Relaxed crystal structures

TaReOsSi (F-43m), relaxed in r2SCAN:
{"group": "F-43m", "cell": {"a": 6.149}, "sites": [["Ta", "4a", 0, 0, 0], ["Si", "4b", 0.5, 0.5, 0.5], ["Os", "4c", 0.25, 0.25, 0.25], ["Re", "4d", 0.75, 0.75, 0.75]]}

TaOs2B (Cmcm), relaxed in r2SCAN:
{"group": "Cmcm", "cell": {"a": 2.975, "b": 9.43, "c": 7.284}, "sites": [["Os", "8f", 0, 0.1375, 0.0551], ["Ta", "4c", 0, 0.4325, 0.25], ["B", "4c", 0, 0.7261, 0.25]]}

TaOs2B (C2/m), no spin, relaxed in r2SCAN:
{"group": "C2/m", "cell": {"a": 9.625, "b": 2.916, "c": 7.377, "beta": 96.01}, "sites": [["Os", "4i", 0.1485, 0, 0.075], ["Os", "4i", 0.1318, 0, 0.4634], ["Ta", "4i", 0.4347, 0, 0.2344], ["B", "4i", 0.7268, 0, 0.2808]]}

Ta2Os4BeSi (P4/mmm), relaxed in r2SCAN:
{"group": "P4/mmm", "cell": {"a": 4.314, "c": 6.086}, "sites": [["Si", "1a", 0, 0, 0], ["Ta", "1c", 0.5, 0.5, 0], ["Ta", "1b", 0, 0, 0.5], ["Be", "1d", 0.5, 0.5, 0.5], ["Os", "4i", 0, 0.5, 0.2503]]}
